Relaxed surfaces of Au2Cs2Pt (Cmce)

Miller indices refer to the conventional cell with roughly a = 5.5 Å, b = 12.2 Å, c = 8.8 Å. A slab's termination, or an adsorbate's site, needn't be the most stable one. Unless it was free, the lattice is the bulk crystal's, which may come from another functional.

A (010) slab (12 Au, 12 Cs and 6 Pt atoms), relaxed in r2SCAN+rVV10:
30
Lattice="5.5315 0 0 0 8.7861 0 0 0 32.572" pbc="T T F"
Cs 2.766 4.961 8.125
Cs 0 8.219 8.125
Au 1.383 2.197 9.551
Au 4.149 2.197 9.551
Pt 2.766 0.007 10.283
Pt 0 4.386 10.283
Au 1.383 6.59 10.926
Au 4.149 6.59 10.926
Cs 0 0.784 12.318
Cs 2.766 3.609 12.318
Cs 0 5.211 14.223
Cs 2.766 7.968 14.223
Au 1.383 2.197 15.526
Au 4.149 2.197 15.526
Pt 0 0 16.286
Pt 2.766 4.393 16.286
Au 1.383 6.59 17.046
Au 4.149 6.59 17.046
Cs 2.766 0.818 18.349
Cs 0 3.575 18.349
Cs 2.766 5.177 20.254
Cs 0 8.002 20.254
Au 1.383 2.197 21.646
Au 4.149 2.197 21.646
Pt 0 4.4 22.289
Pt 2.766 8.779 22.289
Au 1.383 6.59 23.021
Au 4.149 6.59 23.021
Cs 0 0.567 24.447
Cs 2.766 3.826 24.447

A (041) slab (16 Au, 16 Cs and 8 Pt atoms), relaxed in r2SCAN+rVV10 with the first 20 atoms held:
40
Lattice="5.5315 0 0 2.7658 18.5836 0 0 0 30.2612" pbc="T T F"
Cs 5.532 16.293 12.595
Cs 2.766 2.498 13.01
Au 1.383 5.761 13.235
Au 4.149 5.761 13.235
Pt 2.766 8.09 13.252
Au 4.149 10.418 13.268
Au 6.914 10.418 13.268
Cs 2.766 13.682 13.494
Cs 2.766 18.47 13.908
Pt 5.532 3.936 14.681
Cs 5.532 7.985 15.454
Cs 5.532 12.773 15.869
Au 1.383 2.11 16.127
Au 4.149 2.11 16.127
Au 4.149 16.037 16.094
Au 6.914 16.037 16.094
Pt 5.532 18.365 16.111
Cs 2.766 5.374 16.353
Cs 2.766 10.162 16.767
Pt 2.766 14.211 17.54
Cs 5.532 16.439 8.197
Cs 2.766 10.972 10.087
Au 4.167 14.074 10.409
Au 6.896 14.074 10.409
Pt 2.766 16.338 10.412
Au 1.406 0.054 10.513
Au 4.125 0.054 10.513
Cs 5.532 7.982 11.086
Pt 5.532 12.225 11.832
Cs 2.766 18.373 18.276
Cs 5.532 4.135 18.797
Pt 5.532 10.057 18.925
Au 4.14 12.352 18.945
Au 6.923 12.352 18.945
Au 1.375 7.756 18.981
Au 4.157 7.756 18.981
Cs 5.532 15.447 19.308
Pt 2.766 5.748 20.079
Cs 2.766 10.102 21.169
Cs 5.532 6.422 21.943
